Relaxed point defects in Zn4V2O9 (P21)

Each is one defect in a periodic cell, named by the atoms that it adds and removes. Nearby atoms may have rearranged, and its site needn't be the most stable one. Unless it was free, the lattice is the bulk crystal's, which may come from another functional.

O in place of one Zn atom (O73V16Zn31, charge -1, atomic moments summing to 0.9 μB), loosely relaxed in r2SCAN:
120
Lattice="-4.9793 0 -9.155 9.6683 -8.135 -0.0452 -9.6683 -8.135 0.0452" pbc="T T T"
V -6.426 -2.679 -9.125
V -0.056 -6.718 -8.873
V -9.659 -6.739 -8.823
O -1.81 -3.088 -8.792
O -1.813 -11.186 -8.738
O -6.546 -12.485 -8.643
O -6.594 -4.309 -8.621
O -5.221 -14.876 -8.514
Zn -3.463 -10.187 -8.399
O -5.177 -6.691 -8.434
Zn -3.446 -2.108 -8.4
O 0.86 -10.657 -8.13
O -8.811 -10.643 -8.066
O -0.046 -5.273 -7.954
O -6.218 -9.709 -7.933
O 3.365 -9.676 -7.943
O -9.596 -5.289 -7.948
O -2.572 -14.47 -7.83
O -10.094 -8.004 -7.728
O -0.336 -7.983 -7.719
O -2.631 -6.335 -7.715
Zn -2.059 -12.644 -7.272
Zn -2.03 -4.497 -7.303
Zn -5.38 -13.13 -7.079
Zn -5.354 -5.052 -7.115
O -3.886 -11.907 -7.035
Zn -5.42 -8.175 -7.013
Zn 4.22 -8.16 -7.03
O -3.891 -3.789 -7.011
Zn 1.06 -12.172 -6.776
Zn -8.737 -9.117 -6.76
O -3.611 -9.067 -6.799
Zn 0.998 -9.124 -6.77
Zn 1.035 -4.048 -6.819
O -3.661 -0.947 -6.831
Zn -2.014 -7.929 -6.554
Zn -11.748 -7.918 -6.493
O 2.386 -7.87 -6.198
O -7.314 -7.906 -6.143
O 2.553 -5.018 -6.074
O -7.095 -5.075 -6.025
O -4.854 -14.709 -5.923
O -0.83 -11.998 -5.853
O -4.916 -6.65 -5.802
O -0.837 -3.871 -5.824
Zn -3.938 -10.626 -5.594
Zn -4.024 -2.48 -5.594
O -8.182 -10.597 -5.472
O 1.575 -10.617 -5.513
O -10.498 -9.18 -5.471
O -0.794 -9.167 -5.513
V -7.468 -6.51 -5.089
V 2.243 -6.482 -5.119
O -2.361 -14.885 -4.95
O -2.302 -6.699 -4.954
V -1.006 -10.663 -4.733
O -5.606 -10.244 -4.744
O -9.08 -6.383 -4.659
V -1.011 -2.543 -4.725
O 0.655 -6.41 -4.572
O 4.125 -10.41 -4.509
V -4.025 -14.658 -4.399
V -3.941 -6.601 -4.398
O -2.654 -2.637 -4.176
O -2.638 -10.717 -4.149
V -7.117 -10.522 -4.12
V 2.521 -10.536 -4.06
O -4.031 -13.105 -3.794
O 3.313 -6.601 -3.814
Zn -0.976 -14.675 -3.598
O -6.555 -6.611 -3.617
Zn -0.938 -6.574 -3.558
O -4.191 -5.094 -3.636
O 2.029 -4.137 -3.43
O -0.032 -10.693 -3.323
O -4.134 -7.92 -3.277
O 5.529 -7.846 -3.263
O -0.067 -2.602 -3.267
O -7.516 -9.196 -3.09
O 2.175 -9.113 -3.1
O 2.36 -11.965 -3.048
O -6.586 -11.816 -2.682
Zn -2.919 -12.02 -2.568
Zn -2.98 -3.858 -2.581
O -1.274 -13.135 -2.361
Zn 3.672 -7.983 -2.396
Zn -5.933 -5.091 -2.386
Zn -6.002 -8.137 -2.336
O -1.43 -5.065 -2.314
Zn 0.528 -12.268 -2.182
O -1.05 -15.978 -2.146
Zn 0.428 -9.092 -2.072
O -1.081 -7.879 -2.129
Zn -9.277 -9.107 -1.993
Zn 0.274 -4.138 -2.046
Zn -2.933 -8.604 -1.859
Zn 6.77 -8.531 -1.945
O -4.609 -3.938 -1.377
O -2.307 -10.398 -1.349
O -2.429 -2.241 -1.343
O 1.366 -13.777 -1.249
O -4.355 -12.137 -1.206
O -4.968 -9.438 -1.24
O 4.591 -9.365 -1.179
O 1.227 -5.577 -1.205
O -5.773 -6.608 -1.027
Zn -1.521 -14.254 -0.762
O 3.612 -6.746 -0.833
O 0.313 -10.82 -0.711
Zn -1.453 -6.248 -0.73
O 0.216 -2.627 -0.669
O -8.021 -8.414 -0.516
O 1.521 -8.411 -0.491
O 6.445 -7.048 -0.503
V -4.926 -10.863 -0.281
V 4.693 -10.797 -0.307
O -3.14 -7.168 -0.336
V 1.404 -14.922 -0.02
V -1.325 -10.853 -0.007
V 1.5 -6.747 -0.021

O in place of one Zn atom (O73V16Zn31, charge -3, atomic moments summing to 0.9 μB), loosely relaxed in r2SCAN:
120
Lattice="-4.9793 0 -9.155 9.6683 -8.135 -0.0452 -9.6683 -8.135 0.0452" pbc="T T T"
V -6.339 -10.809 -9.055
V -6.428 -2.663 -9.105
O -1.819 -10.834 -8.982
V -3.567 -6.726 -9.012
V 0.126 -6.726 -8.903
V -9.688 -6.748 -8.799
O -6.559 -12.488 -8.737
O -1.866 -3.023 -8.719
O -6.613 -4.286 -8.583
O -5.173 -14.957 -8.527
O -6.829 -9.073 -8.419
O -5.241 -6.658 -8.383
Zn -3.538 -2.043 -8.391
O 0.843 -10.651 -8.173
O -8.838 -10.794 -8.103
Zn -3.507 -10.483 -8.005
O 0.285 -5.335 -7.989
O 3.343 -9.626 -7.939
O -9.612 -5.316 -7.921
O -2.464 -14.648 -7.83
O -0.303 -8.019 -7.835
O -2.422 -6.254 -7.774
O -9.902 -8.053 -7.65
O -3.578 -8.697 -7.374
O -5.799 -10.525 -7.288
Zn -2.164 -4.427 -7.229
O -3.687 -12.162 -7.108
Zn -8.373 -9.165 -6.984
Zn -5.447 -8.379 -7.003
Zn 4.205 -8.086 -7.034
Zn -5.402 -5.056 -7.039
O -3.986 -3.748 -6.961
Zn 1.045 -12.179 -6.818
Zn 0.963 -9.149 -6.769
O -3.688 -0.926 -6.783
Zn -5.449 -12.547 -6.695
Zn 0.987 -4.048 -6.694
Zn -2.113 -13.089 -6.647
Zn -11.665 -8.023 -6.553
Zn -1.988 -7.939 -6.613
O 2.352 -7.853 -6.143
O -7.16 -7.992 -5.966
O -7.125 -5.13 -6.028
O 2.56 -4.976 -5.946
O -0.877 -3.871 -5.88
O -4.937 -14.671 -5.817
O -0.741 -12.055 -5.776
O -4.874 -6.68 -5.764
O 1.632 -10.647 -5.585
O -0.816 -9.192 -5.596
O -8.283 -10.563 -5.474
Zn -4.033 -2.425 -5.524
O -10.662 -9.127 -5.33
O -2.236 -14.579 -5.142
V 2.239 -6.485 -5.064
V -7.415 -6.55 -5.031
O -2.287 -6.777 -4.934
V -1.061 -10.67 -4.735
V -1.015 -2.537 -4.718
O -9.036 -6.481 -4.632
O 0.628 -6.366 -4.622
V -3.884 -14.691 -4.47
O -5.681 -10.629 -4.489
O 4.118 -10.494 -4.437
V -3.922 -6.675 -4.354
O -2.633 -10.79 -4.184
O -2.653 -2.744 -4.16
V 2.486 -10.597 -4.081
V -7.234 -10.625 -4.037
Zn -0.939 -14.663 -3.603
O 5.783 -7.969 -3.585
O -6.505 -6.558 -3.562
O 3.16 -6.645 -3.612
O -4.129 -13.286 -3.535
Zn -0.94 -6.547 -3.541
O -4.108 -5.183 -3.546
O -0.052 -10.659 -3.328
O -0.084 -2.569 -3.277
O 2.1 -9.165 -3.188
O -4.137 -7.998 -3.23
O 2.292 -11.999 -3.04
O -7.487 -9.19 -3.035
O 2.255 -3.927 -3.03
Zn -2.905 -11.958 -2.589
Zn 3.763 -5.032 -2.452
Zn -2.93 -3.904 -2.535
O -1.285 -13.136 -2.381
Zn -6.004 -8.147 -2.328
Zn -5.961 -5.066 -2.309
O -1.283 -5.019 -2.294
O -1.061 -15.996 -2.213
Zn 0.47 -12.195 -2.113
Zn 3.369 -8.078 -2.138
O -1.084 -7.841 -2.105
Zn 0.485 -4.101 -2.078
Zn -9.247 -9.069 -2.044
Zn 0.383 -9.106 -2.014
Zn 6.751 -8.558 -1.96
Zn -2.904 -8.618 -1.782
O -4.627 -11.986 -1.418
O 4.788 -9.21 -1.358
O -4.649 -3.877 -1.403
O -2.361 -10.448 -1.338
O -2.411 -2.279 -1.342
O 1.334 -13.733 -1.208
O 4.014 -6.471 -1.083
O -4.999 -9.297 -1.03
O -5.83 -6.611 -0.989
O 1.726 -8.076 -0.874
O 1.34 -5.395 -0.882
Zn -1.43 -14.214 -0.74
Zn -1.452 -6.197 -0.725
O 0.195 -2.595 -0.661
O 0.26 -10.692 -0.644
O -8.021 -8.415 -0.519
O 6.635 -7.135 -0.462
V 4.709 -10.659 -0.394
O -3.193 -7.017 -0.426
V -5.006 -10.799 -0.24
V 1.428 -14.923 -0.008

O in place of one V atom (O73V15Zn32, charge +1), loosely relaxed in r2SCAN:
120
Lattice="-4.9793 0 -9.155 9.6683 -8.135 -0.0452 -9.6683 -8.135 0.0452" pbc="T T T"
V -3.593 -6.742 -9.139
V -0.005 -6.682 -8.9
V -9.715 -6.541 -8.866
O -1.801 -11.238 -8.71
O -6.484 -4.285 -8.666
O -1.898 -3.095 -8.705
O -6.696 -12.343 -8.582
Zn -3.437 -10.212 -8.451
O -5.387 -14.769 -8.42
O -5.235 -6.69 -8.424
O -9.309 -5.049 -8.26
Zn -3.588 -2.232 -8.258
O -8.924 -10.558 -8.053
O 0.889 -10.569 -8.141
O 0.072 -5.199 -8.082
O -6.329 -9.619 -7.965
O 3.438 -9.699 -7.938
O -2.598 -6.335 -7.769
O -0.353 -7.893 -7.719
O -11.518 -6.426 -7.74
O -9.88 -7.778 -7.519
Zn -5.401 -13.225 -7.172
Zn -2.091 -12.728 -7.211
Zn 4.26 -8.086 -7.154
Zn -2.067 -4.532 -7.21
Zn -5.385 -5.035 -7.057
O -3.89 -12.012 -7.03
Zn -5.451 -8.183 -6.99
O -3.92 -3.784 -6.921
Zn -8.572 -12.172 -6.805
Zn 1.078 -12.112 -6.799
O -3.671 -9.125 -6.834
Zn 0.967 -9.077 -6.773
O -3.657 -0.924 -6.804
Zn -8.684 -9.118 -6.707
Zn -2.059 -7.948 -6.586
Zn -11.7 -7.945 -6.52
O -7.288 -7.927 -6.087
O 2.408 -7.907 -6.15
O 2.57 -5.069 -6.071
O -7.117 -5.068 -6.048
O -0.784 -12.074 -5.885
O -4.873 -14.756 -5.804
O -4.891 -6.665 -5.809
O -0.803 -3.952 -5.824
Zn -4.041 -10.656 -5.625
O -10.52 -9.248 -5.592
O -0.857 -9.241 -5.614
O -8.125 -10.617 -5.515
O 1.53 -10.616 -5.491
Zn -4.088 -2.408 -5.523
V -7.474 -6.489 -5.085
V 2.227 -6.504 -5.118
O -2.331 -14.908 -4.918
O -2.298 -6.781 -4.939
V -1.022 -10.716 -4.789
V -1.023 -2.583 -4.774
O 0.618 -6.409 -4.673
O -9.078 -6.385 -4.639
O -5.574 -10.456 -4.499
V -3.966 -14.79 -4.359
O 4.057 -10.581 -4.429
V -3.93 -6.658 -4.385
O -2.661 -10.86 -4.248
O -2.652 -2.648 -4.202
V -7.177 -10.559 -4.04
V 2.438 -10.607 -4.022
O 3.171 -6.562 -3.661
O -6.514 -6.533 -3.655
Zn -0.945 -14.628 -3.567
Zn -0.916 -6.487 -3.557
O -4.093 -5.145 -3.619
O -4.112 -13.312 -3.516
O -0.061 -2.546 -3.354
O -0.104 -10.653 -3.338
O -4.159 -7.982 -3.258
O 5.47 -8.035 -3.341
O 2.133 -9.159 -3.094
O -7.522 -9.137 -3.061
O 2.318 -3.831 -3.066
O 2.222 -12.028 -2.961
Zn -2.959 -11.966 -2.563
Zn -2.908 -3.844 -2.585
Zn -5.852 -4.964 -2.489
Zn 3.62 -8.098 -2.373
Zn -6.034 -8.038 -2.358
Zn 3.738 -5.048 -2.412
O -1.305 -13.116 -2.298
O -1.312 -4.98 -2.315
O -1.102 -15.975 -2.173
Zn 0.433 -12.214 -2.139
Zn 0.394 -9.058 -2.073
Zn -9.29 -9.046 -2.093
O -1.057 -7.793 -2.113
Zn 0.485 -4.065 -2.138
Zn 6.733 -8.558 -1.941
Zn -2.892 -8.504 -1.856
O 1.147 -14.264 -1.483
O -4.605 -3.75 -1.512
O -4.67 -11.935 -1.418
O -2.449 -10.351 -1.372
O -2.381 -2.218 -1.353
O 1.292 -5.568 -1.182
O 4.535 -9.28 -1.053
O -5.708 -6.432 -1.143
O -5.279 -9.263 -0.991
O 3.795 -6.556 -1.034
Zn -1.464 -14.346 -0.775
O 0.244 -10.798 -0.693
Zn -1.536 -6.146 -0.716
O 0.295 -2.506 -0.725
O 1.574 -8.375 -0.514
O -8.114 -8.089 -0.529
O 6.475 -7.08 -0.511
O 1.362 -14.921 -0.356
O -3.2 -7.17 -0.352
V 4.693 -10.77 -0.283
V -5.089 -10.749 -0.23
V -1.427 -10.777 -0.02
V -1.371 -2.649 -0.009

O in place of one V atom (O73V15Zn32, charge -1, atomic moments summing to 1.7 μB), loosely relaxed in r2SCAN:
120
Lattice="-4.9793 0 -9.155 9.6683 -8.135 -0.0452 -9.6683 -8.135 0.0452" pbc="T T T"
V -3.549 -6.735 -9.148
V -0.022 -6.724 -8.905
V -9.652 -6.655 -8.846
O -1.847 -11.201 -8.731
O -6.485 -4.291 -8.674
O -1.885 -3.084 -8.732
O -6.746 -12.251 -8.516
Zn -3.5 -10.206 -8.401
O -5.193 -6.666 -8.436
O -5.516 -14.727 -8.348
Zn -3.546 -2.184 -8.28
O -8.901 -10.598 -8.107
O 0.828 -10.597 -8.109
O 0.083 -5.258 -8.064
O -9.308 -5.192 -8.107
O -6.34 -9.516 -8.018
O 3.403 -9.718 -7.937
O -2.575 -6.321 -7.764
O -9.951 -7.919 -7.668
O -0.369 -7.946 -7.723
O -11.665 -6.284 -7.714
Zn -5.419 -13.212 -7.193
Zn -2.168 -12.61 -7.191
Zn 4.22 -8.059 -7.204
Zn -2.061 -4.509 -7.223
Zn -5.365 -5.002 -7.079
O -3.967 -11.922 -7.016
Zn -5.426 -8.144 -6.988
O -3.904 -3.754 -6.937
Zn -8.563 -12.173 -6.829
Zn 1.063 -12.141 -6.77
Zn -8.66 -9.099 -6.765
O -3.654 -9.079 -6.801
O -3.684 -0.907 -6.829
Zn 0.954 -9.101 -6.745
Zn -11.734 -7.926 -6.578
Zn -2.036 -7.933 -6.544
O -7.262 -7.885 -6.095
O 2.377 -7.921 -6.118
O 2.561 -5.068 -6.036
O -7.073 -5.033 -6.033
O -0.816 -12.037 -5.878
O -0.801 -3.903 -5.859
O -4.884 -14.771 -5.778
O -4.855 -6.613 -5.83
Zn -4.042 -10.614 -5.584
O -8.12 -10.617 -5.528
O 1.523 -10.64 -5.48
O -10.539 -9.209 -5.546
O -0.834 -9.208 -5.529
Zn -4.074 -2.381 -5.531
V -7.443 -6.469 -5.09
V 2.204 -6.503 -5.111
O -2.318 -14.888 -4.941
O -2.301 -6.744 -4.925
V -1.027 -2.55 -4.777
V -1.018 -10.711 -4.746
O 0.588 -6.387 -4.69
O -9.051 -6.342 -4.642
O -5.576 -10.461 -4.488
V -3.949 -14.784 -4.371
O 4.064 -10.541 -4.443
V -3.942 -6.63 -4.377
O -2.656 -10.848 -4.21
O -2.662 -2.65 -4.193
V -7.187 -10.567 -4.065
V 2.45 -10.612 -4.019
O -6.465 -6.543 -3.673
Zn -0.925 -14.64 -3.584
O 3.128 -6.564 -3.639
O -4.106 -5.123 -3.59
O -4.131 -13.299 -3.539
Zn -0.912 -6.515 -3.544
O 5.464 -8.031 -3.355
O -0.081 -10.735 -3.311
O -4.16 -7.971 -3.288
O -0.071 -2.534 -3.35
O 2.119 -9.169 -3.091
O -7.533 -9.126 -3.137
O 2.313 -3.825 -3.053
O 2.275 -12.014 -2.949
Zn -2.907 -3.849 -2.577
Zn -2.934 -12.019 -2.54
Zn 3.616 -8.101 -2.396
Zn 3.733 -5.056 -2.428
Zn -5.857 -5.008 -2.43
O -1.317 -13.156 -2.287
Zn -6.118 -8.033 -2.296
O -1.294 -4.981 -2.323
O -1.118 -16.011 -2.211
Zn 0.491 -4.062 -2.161
Zn 0.47 -12.304 -2.074
Zn -9.251 -9.015 -2.088
O -1.046 -7.839 -2.134
Zn 0.392 -9.111 -2.048
Zn 6.726 -8.585 -1.973
Zn -2.915 -8.519 -1.87
O 1.211 -14.249 -1.702
O -4.643 -12.019 -1.395
O -2.45 -10.367 -1.399
O -4.59 -3.8 -1.433
O -2.392 -2.236 -1.341
O 1.299 -5.566 -1.196
O -5.189 -9.327 -1.105
O 4.546 -9.297 -1.097
O -5.66 -6.473 -1.117
O 3.755 -6.577 -1.027
Zn -1.417 -14.452 -0.796
O 0.235 -10.813 -0.686
O -7.969 -8.103 -0.701
Zn -1.49 -6.159 -0.739
O 0.308 -2.508 -0.72
O 1.574 -8.379 -0.503
O 6.431 -7.115 -0.549
O -8.207 -6.76 -0.48
O -3.131 -7.158 -0.397
V -5.059 -10.778 -0.262
V 4.667 -10.766 -0.274
V -1.448 -10.737 -0.017
V -1.351 -2.659 -0.018

O in place of one V atom (O73V15Zn32, charge -3), loosely relaxed in r2SCAN:
120
Lattice="-4.9793 0 -9.155 9.6683 -8.135 -0.0452 -9.6683 -8.135 0.0452" pbc="T T T"
V -3.568 -6.753 -9.129
V -6.404 -2.782 -9.11
V 0.019 -6.751 -8.942
V -9.605 -6.731 -8.807
O -1.869 -3.099 -8.747
O -1.776 -10.931 -8.633
Zn -3.411 -1.859 -8.641
O -6.714 -12.198 -8.483
O -6.679 -4.392 -8.537
Zn -3.554 -10.163 -8.381
O -5.188 -6.669 -8.383
O -5.649 -14.751 -8.316
O -2.199 -14.283 -8.094
O -8.883 -10.589 -8.136
O 0.9 -10.608 -8.139
O 0.185 -5.303 -8.098
O -6.366 -9.46 -8.001
O -9.374 -5.25 -8.045
O 3.409 -9.762 -7.94
O -0.363 -7.98 -7.757
O -2.526 -6.301 -7.809
O -10.041 -7.981 -7.664
Zn -5.368 -13.206 -7.255
Zn -2.117 -12.509 -7.324
Zn 4.237 -8.103 -7.247
Zn -2.167 -4.453 -7.227
O -3.955 -11.874 -7.049
Zn -5.426 -5.035 -6.99
Zn -8.55 -12.182 -6.86
Zn -5.468 -8.141 -6.902
O -3.967 -3.836 -6.901
O -3.654 -0.911 -6.907
Zn 1.109 -12.177 -6.799
Zn 0.965 -9.095 -6.773
O -3.664 -9.03 -6.767
Zn -8.713 -9.114 -6.722
Zn -11.755 -7.891 -6.68
Zn -2.027 -7.896 -6.55
O 2.375 -7.927 -6.1
O -7.319 -7.894 -6.042
O 2.566 -5.082 -6.042
O -0.809 -12.018 -5.926
O -7.098 -5.049 -5.891
O -0.822 -3.898 -5.916
O -4.885 -14.761 -5.822
O -4.975 -6.641 -5.701
Zn -4.073 -2.381 -5.657
O -8.141 -10.673 -5.568
Zn -3.998 -10.6 -5.579
O 1.469 -10.612 -5.519
O -10.568 -9.219 -5.514
O -0.857 -9.179 -5.507
O -2.296 -14.841 -5.091
V 2.21 -6.499 -5.114
O -2.288 -6.612 -4.999
V -7.467 -6.509 -4.969
V -0.984 -10.712 -4.762
V -1.068 -2.582 -4.789
O -9.103 -6.364 -4.653
O 4.06 -10.43 -4.56
O 0.602 -6.375 -4.641
O -5.559 -10.537 -4.533
V -3.917 -14.778 -4.448
V -3.913 -6.621 -4.344
O -2.619 -10.892 -4.217
O -2.71 -2.704 -4.233
V -7.178 -10.605 -4.118
V 2.461 -10.559 -4.092
O 3.175 -6.546 -3.665
Zn -0.989 -14.655 -3.647
O -4.059 -13.317 -3.564
Zn -0.951 -6.542 -3.552
O 5.517 -8.032 -3.455
O -4.168 -5.186 -3.458
O -3.989 -8.009 -3.369
O -6.672 -6.611 -3.449
O -0.079 -10.749 -3.307
O -7.58 -9.149 -3.34
O -0.134 -2.598 -3.341
O 2.291 -11.976 -3.115
O 2.128 -9.15 -3.086
O 2.3 -3.823 -3.023
Zn -2.964 -3.878 -2.567
Zn -2.869 -12.053 -2.535
Zn 3.656 -8.087 -2.451
Zn 3.745 -5.043 -2.445
O -1.169 -16.053 -2.31
O -1.202 -13.197 -2.273
O -1.344 -5.028 -2.297
Zn -6.045 -5.076 -2.203
Zn 0.474 -4.136 -2.181
Zn -9.334 -9.128 -2.112
Zn 0.396 -9.098 -2.064
O -1.054 -7.849 -2.128
Zn 0.545 -12.278 -1.997
Zn 6.688 -8.659 -1.991
Zn -6.61 -8.11 -1.87
Zn -2.947 -8.523 -1.834
O -4.599 -12.077 -1.404
O -2.463 -10.382 -1.41
O -4.696 -3.812 -1.364
O -2.411 -2.319 -1.343
O -5.172 -9.397 -1.174
O 4.679 -9.245 -1.198
O 1.279 -5.67 -1.248
O -5.484 -6.653 -1.13
O 3.808 -6.576 -1.071
O 2.017 -13.07 -0.86
Zn -1.33 -14.582 -0.848
O -8.088 -8.643 -0.772
O 0.19 -10.706 -0.683
Zn -1.499 -6.163 -0.694
O 6.462 -7.157 -0.588
O 0.182 -2.858 -0.629
O 1.588 -8.386 -0.477
V -5.037 -10.818 -0.289
V 4.707 -10.683 -0.281
O -3.049 -7.259 -0.251
O 1.783 -14.252 -0.035
V -1.476 -10.686 0.004

O in place of one V atom (O73V15Zn32, charge -5), loosely relaxed in r2SCAN:
120
Lattice="-4.9793 0 -9.155 9.6683 -8.135 -0.0452 -9.6683 -8.135 0.0452" pbc="T T T"
V -3.541 -6.802 -9.131
V -6.267 -2.738 -9.103
O -1.873 -11.071 -8.976
V -9.566 -6.787 -8.851
V -0.102 -6.777 -8.856
O -1.894 -3.204 -8.81
O -5.254 -14.869 -8.654
O -6.648 -12.481 -8.674
O -6.514 -4.358 -8.606
Zn -3.351 -1.961 -8.51
O -5.228 -6.77 -8.414
Zn -3.496 -10.387 -8.243
O -8.908 -10.708 -8.131
O 0.747 -10.676 -8.038
O -9.384 -5.389 -7.951
O -0.113 -5.322 -7.956
O -2.666 -14.453 -7.935
O -6.363 -9.709 -7.898
O 3.43 -9.693 -7.942
O -10.064 -8.062 -7.801
O -0.478 -8.053 -7.759
O -2.669 -6.37 -7.687
Zn -2.173 -4.514 -7.274
Zn -5.476 -13.146 -7.174
O -3.991 -11.899 -7.026
Zn 4.237 -8.1 -7.015
Zn -5.461 -5.076 -7.025
Zn -5.469 -8.241 -6.945
O -3.994 -3.819 -6.949
O -3.643 -0.936 -6.884
Zn -8.732 -9.14 -6.828
Zn 0.955 -9.115 -6.8
Zn 0.87 -4.046 -6.789
Zn 0.825 -12.177 -6.666
O -3.662 -9.134 -6.715
Zn -2.087 -7.959 -6.491
Zn -11.796 -7.837 -6.515
O 2.296 -7.865 -6.216
Zn -2.618 -12.958 -6.116
O -7.387 -7.885 -6.097
O 2.426 -4.937 -6.098
O -5.15 -14.623 -5.979
O -7.238 -5.07 -5.959
O -0.993 -11.677 -5.776
O -4.94 -6.654 -5.824
O -0.961 -3.918 -5.823
Zn -4.022 -2.424 -5.62
O -1.809 -14.5 -5.457
O -8.411 -10.57 -5.482
O 1.539 -10.607 -5.478
O -10.663 -9.193 -5.508
Zn -4.043 -10.66 -5.376
O -0.591 -8.868 -5.413
V 2.275 -6.434 -5.18
V -7.502 -6.512 -4.984
O -2.398 -6.75 -4.875
O -5.775 -10.196 -4.708
V -1.08 -2.533 -4.74
O 4.105 -10.373 -4.557
V -0.977 -10.35 -4.647
O 0.671 -6.326 -4.645
Zn -4.673 -13.916 -4.281
O -3.687 -12.312 -4.344
V -4.055 -6.604 -4.346
O -9 -6.414 -4.304
O -2.719 -2.667 -4.158
V -7.32 -10.464 -4.109
V 2.514 -10.501 -4.058
O -2.533 -10.042 -4.039
Zn -1.378 -14.728 -3.653
O 3.211 -6.505 -3.725
O -6.383 -6.544 -3.63
Zn -0.903 -6.516 -3.624
O -4.154 -5.081 -3.62
O -0.188 -2.518 -3.271
O 0.009 -10.621 -3.249
O 5.639 -8.106 -3.247
O -4.205 -7.926 -3.209
O 6.195 -6.706 -3.16
O 2.245 -3.704 -3.173
O 2.226 -9.071 -3.079
O -7.634 -9.023 -3.137
O 2.369 -11.916 -3.047
Zn -2.944 -12.003 -2.618
Zn 3.776 -7.978 -2.454
Zn -2.923 -3.887 -2.547
O -1.318 -13.104 -2.36
Zn -6.075 -8.154 -2.296
Zn -6.015 -5.067 -2.259
O -1.296 -5.017 -2.34
Zn 0.47 -12.278 -2.212
O -0.983 -7.847 -2.191
Zn 0.555 -4.12 -2.214
O -1.123 -15.992 -2.131
Zn -9.292 -9.021 -2.058
Zn -2.782 -8.64 -2.109
Zn 0.501 -9.085 -2.012
Zn 6.76 -8.655 -1.763
O -4.583 -3.96 -1.375
O 1.452 -13.716 -1.346
O -4.435 -12.239 -1.321
O -2.4 -10.397 -1.348
O -5.177 -9.583 -1.265
O -2.359 -2.351 -1.25
O 4.729 -9.35 -1.178
O 1.197 -5.657 -1.183
O -5.725 -6.622 -1.014
Zn -1.607 -14.307 -0.862
O 3.626 -6.781 -0.872
Zn -1.41 -6.242 -0.783
O 0.316 -2.657 -0.704
O 0.222 -10.819 -0.642
O -7.989 -8.406 -0.553
O -3.079 -7.239 -0.45
O 1.523 -8.454 -0.426
V -5.015 -10.991 -0.346
V 4.683 -10.8 -0.307
O 6.459 -7.149 -0.334
V 1.382 -14.878 -0.101
V -1.423 -10.848 0.006

O in place of one V atom (O73V15Zn32, charge -2, atomic moments summing to 0.9 μB), loosely relaxed in r2SCAN:
120
Lattice="-4.9793 0 -9.155 9.6683 -8.135 -0.0452 -9.6683 -8.135 0.0452" pbc="T T T"
O -3.33 -14.319 -9.101
V -3.555 -6.747 -9.138
V -6.39 -2.757 -9.124
V 0.03 -6.748 -8.935
V -9.58 -6.73 -8.825
O -1.867 -3.05 -8.756
O -1.795 -10.968 -8.672
Zn -3.406 -1.805 -8.643
O -6.718 -12.215 -8.485
O -6.662 -4.367 -8.547
Zn -3.549 -10.139 -8.394
O -5.18 -6.663 -8.396
O -5.553 -14.705 -8.32
O -8.882 -10.58 -8.141
O 0.875 -10.621 -8.121
O 0.183 -5.295 -8.098
O -2.491 -14.3 -7.956
O 3.388 -9.719 -7.97
O -6.335 -9.47 -8.033
O -9.471 -5.267 -8.002
O -0.347 -7.978 -7.755
O -2.52 -6.286 -7.818
O -10.092 -7.963 -7.709
Zn -2.112 -12.472 -7.319
Zn -5.394 -13.165 -7.192
Zn 4.233 -8.08 -7.236
Zn -2.162 -4.426 -7.246
O -3.958 -11.85 -7.046
Zn -5.425 -5.033 -7.003
Zn -8.545 -12.175 -6.866
Zn -5.481 -8.14 -6.927
O -3.97 -3.83 -6.917
O -3.682 -0.919 -6.885
Zn 1.106 -12.183 -6.803
Zn 0.979 -9.111 -6.757
O -3.66 -9.011 -6.782
Zn -8.757 -9.112 -6.725
Zn -11.766 -7.937 -6.632
Zn -2.016 -7.887 -6.571
O -7.345 -7.893 -6.082
O 2.391 -7.928 -6.119
O 2.565 -5.079 -6.033
O -0.812 -12.024 -5.915
O -7.105 -5.061 -5.9
O -0.822 -3.889 -5.917
O -4.894 -14.752 -5.807
O -4.972 -6.648 -5.721
O -8.136 -10.671 -5.581
Zn -3.999 -10.566 -5.586
Zn -4.088 -2.405 -5.646
O 1.509 -10.64 -5.496
O -10.543 -9.205 -5.525
O -0.848 -9.19 -5.53
O -2.296 -14.849 -5.08
V 2.217 -6.508 -5.114
O -2.287 -6.626 -5.004
V -7.47 -6.523 -4.986
V -0.999 -10.708 -4.766
V -1.055 -2.574 -4.794
O 0.607 -6.402 -4.654
O -9.094 -6.37 -4.628
O -5.56 -10.525 -4.536
O 4.068 -10.53 -4.498
V -3.917 -14.779 -4.437
V -3.91 -6.626 -4.365
O -2.629 -10.879 -4.212
O -2.696 -2.686 -4.238
V -7.179 -10.608 -4.127
V 2.464 -10.62 -4.048
O 3.171 -6.563 -3.659
Zn -0.991 -14.686 -3.632
O -4.063 -13.322 -3.555
Zn -0.944 -6.543 -3.562
O -6.633 -6.623 -3.474
O -4.157 -5.169 -3.491
O -4.007 -7.996 -3.368
O 5.522 -8.038 -3.449
O -0.119 -2.588 -3.351
O -0.071 -10.737 -3.323
O -7.583 -9.148 -3.342
O 2.152 -9.185 -3.085
O 2.279 -12.028 -3
O 2.311 -3.824 -3.033
Zn -2.942 -3.868 -2.582
Zn -2.881 -12.058 -2.536
Zn 3.663 -8.096 -2.447
Zn 3.742 -5.049 -2.441
O -1.143 -16.057 -2.272
O -1.215 -13.21 -2.274
Zn -5.929 -5.084 -2.321
O -1.324 -5.018 -2.316
Zn 0.49 -4.117 -2.181
Zn -9.292 -9.12 -2.088
Zn 0.41 -9.098 -2.07
O -1.05 -7.852 -2.132
Zn 0.5 -12.268 -2.049
Zn 6.704 -8.655 -1.994
Zn -2.935 -8.548 -1.861
Zn -6.54 -8.124 -1.934
O -4.609 -12.06 -1.403
O -2.442 -10.397 -1.415
O -4.669 -3.839 -1.357
O -2.414 -2.316 -1.345
O -5.113 -9.359 -1.188
O 4.681 -9.265 -1.196
O 1.296 -5.651 -1.246
O -5.598 -6.588 -1.057
O 3.826 -6.584 -1.071
Zn -1.34 -14.576 -0.828
O -8.028 -8.587 -0.769
O 1.851 -13.209 -0.706
O 0.217 -10.746 -0.698
Zn -1.456 -6.146 -0.713
O 0.199 -2.797 -0.655
O 6.485 -7.163 -0.567
O 1.591 -8.386 -0.492
V -5.03 -10.791 -0.298
V 4.709 -10.7 -0.285
O -3.05 -7.21 -0.304
V -1.452 -10.708 -0.011
